Relaxed surfaces of Ge4Te3Se (R3m)

Miller indices refer to the conventional cell with roughly a = 8.3 Å, c = 11.0 Å. A slab's termination, or an adsorbate's site, needn't be the most stable one. Unless it was free, the lattice is the bulk crystal's, which may come from another functional.

A (10-11) slab (12 Ge, 3 Se and 9 Te atoms), relaxed in r2SCAN with the first 8 atoms held:
24
Lattice="6.0275 0 0 -0.37 6.0161 0 0 0 29.4363" pbc="T T F"
Te 2.489 0.491 13.136
Te 5.32 3.501 13.136
Ge 5.261 0.721 13.353
Ge 2.116 3.679 13.45
Te 5.32 0.665 16.141
Se 2.22 3.58 16.052
Ge 2.116 0.989 16.3
Ge 4.8 3.844 16.3
Te 2.602 0.367 7.183
Te 5.451 3.397 7.183
Ge 5.359 0.629 7.423
Ge 2.189 3.61 7.472
Ge 2.384 0.752 9.949
Ge 5.053 3.591 9.949
Se 2.451 3.363 10.005
Te 5.581 0.42 10.151
Te 2.256 0.7 19.347
Te 5.097 3.721 19.347
Ge 5.077 0.893 19.442
Ge 1.864 3.915 19.461
Se 2.112 3.682 21.995
Ge 2.025 1.104 22.074
Ge 4.68 3.928 22.074
Te 5.273 0.709 22.238

A (11-20) slab (12 Ge, 3 Se and 9 Te atoms), relaxed in r2SCAN with the first 12 atoms held:
24
Lattice="6.0275 0 0 0.7401 8.7507 0 0 0 26.6506" pbc="T T F"
Ge 3.172 2.252 11.155
Te 5.995 1.908 11.262
Te 6.365 6.283 11.259
Ge 3.542 6.628 11.366
Te 3.168 4.094 13.325
Ge 0.396 4.409 13.325
Se 3.437 8.341 13.325
Ge 0.857 8.704 13.325
Ge 3.542 6.628 15.285
Te 5.995 1.908 15.388
Te 6.365 6.283 15.391
Ge 3.172 2.252 15.495
Te 5.88 1.933 7.136
Ge 3.166 1.922 7.501
Ge 0.077 0.059 9.131
Te 3.564 8.431 9.087
Ge 0.39 3.849 9.239
Se 2.944 3.833 9.205
Ge 0.39 3.849 17.412
Se 2.944 3.833 17.445
Ge 0.077 0.059 17.52
Te 3.564 8.431 17.563
Ge 3.166 1.922 19.15
Te 5.88 1.933 19.515

A (10-11) slab (12 Ge, 3 Se and 9 Te atoms), relaxed in r2SCAN with the first 8 atoms held:
24
Lattice="6.0275 0 0 -0.37 6.0161 0 0 0 29.6769" pbc="T T F"
Se 2.59 3.232 13.136
Te 5.69 0.317 13.226
Ge 2.486 0.641 13.385
Ge 5.17 3.496 13.385
Te 2.489 0.491 16.227
Te 5.32 3.501 16.227
Ge 5.261 0.721 16.443
Ge 2.116 3.679 16.541
Te 5.771 0.241 7.298
Ge 2.552 0.625 7.531
Se 2.655 3.172 7.55
Ge 5.19 3.43 7.531
Ge 5.572 0.428 10.094
Ge 2.379 3.431 10.176
Te 2.752 0.225 10.268
Te 5.602 3.256 10.268
Se 2.319 3.487 19.349
Te 5.46 0.534 19.377
Ge 2.264 0.85 19.389
Ge 4.949 3.704 19.389
Ge 2.022 3.767 21.973
Ge 5.227 0.753 22.126
Te 2.473 0.484 22.214
Te 5.326 3.518 22.214

A (20-25) slab (24 Ge, 6 Se and 18 Te atoms), relaxed in r2SCAN with the first 16 atoms held:
48
Lattice="8.2583 0 0 -4.1292 14.0169 0 0 0 24.3098" pbc="T T F"
Ge 4.129 1.876 10.932
Ge -1.959 8.931 10.893
Ge 1.959 8.931 10.893
Ge 0 1.768 10.989
Se 0 10.573 11.396
Te 2.063 3.651 11.534
Te 6.195 3.651 11.534
Te 4.129 10.657 11.535
Ge 0 5.843 12.813
Ge -2.17 12.899 12.774
Ge 2.17 12.899 12.774
Ge 4.129 5.735 12.87
Se 0 0.523 13.278
Te 4.129 0.607 13.417
Te -2.066 7.618 13.415
Te 2.066 7.618 13.415
Ge 0 7.9 7.346
Ge 1.901 1.139 7.386
Ge 6.357 1.139 7.386
Ge 4.129 7.795 7.496
Te 4.129 2.773 7.873
Te -2.092 9.613 7.886
Te 2.092 9.613 7.886
Se 0 2.617 8.189
Ge 2.204 4.988 9.132
Ge 6.055 4.988 9.132
Ge 0 11.785 9.144
Ge 4.129 11.897 9.1
Te -2.042 13.659 9.746
Te 2.042 13.659 9.746
Se 4.129 6.608 9.826
Te 0 6.682 9.819
Ge 2.166 2.918 14.614
Ge 6.092 2.918 14.614
Ge 0 9.865 14.586
Ge 4.129 9.853 14.67
Se 4.129 4.513 15.149
Te 0 4.543 15.299
Te -2.07 11.57 15.295
Te 2.07 11.57 15.295
Ge -4.129 14.014 15.99
Ge -1.963 6.997 16.179
Ge 1.963 6.997 16.179
Ge 0 13.945 16.18
Se 0 8.534 16.765
Te 2.061 1.538 17.002
Te 6.197 1.538 17.002
Te 4.129 8.539 17.059

A (10-14) slab (20 Ge, 5 Se and 15 Te atoms), relaxed in r2SCAN with the first 12 atoms held:
40
Lattice="8.2583 0 0 0 10.224 0 0 0 26.7868" pbc="T T F"
Se 0 1.808 11.766
Te 4.129 1.865 11.918
Ge 4.129 7.006 12.325
Ge 0 7.122 12.289
Te 2.066 8.756 13.207
Te 6.192 8.756 13.207
Ge 2.17 3.841 13.549
Ge 6.088 3.841 13.549
Se 4.129 5.362 14.346
Te 0 5.419 14.498
Ge 0 0.335 14.904
Ge 4.129 0.452 14.868
Ge 0 10.123 7.176
Ge 4.129 9.999 7.351
Te 2.084 1.501 7.98
Te 6.174 1.501 7.98
Ge 2.218 6.947 8.54
Ge 6.041 6.947 8.54
Te 0 8.441 9.419
Se 4.129 8.43 9.51
Ge 0 3.32 9.714
Ge 4.129 3.467 9.69
Te 2.059 5.138 10.633
Te 6.199 5.138 10.633
Ge 1.981 0.282 10.939
Ge 6.277 0.282 10.939
Te 2.057 2.069 15.846
Te 6.202 2.069 15.846
Ge 1.977 7.413 16.151
Ge 6.282 7.413 16.151
Se 0 8.949 16.884
Te 4.129 8.98 17.041
Ge 4.129 4.284 17.413
Ge 0 4.258 17.472
Te 2.049 5.83 18.43
Te 6.209 5.83 18.43
Ge 2.176 1.068 18.496
Ge 6.082 1.068 18.496
Se 4.129 2.52 19.281
Te 0 2.462 19.544
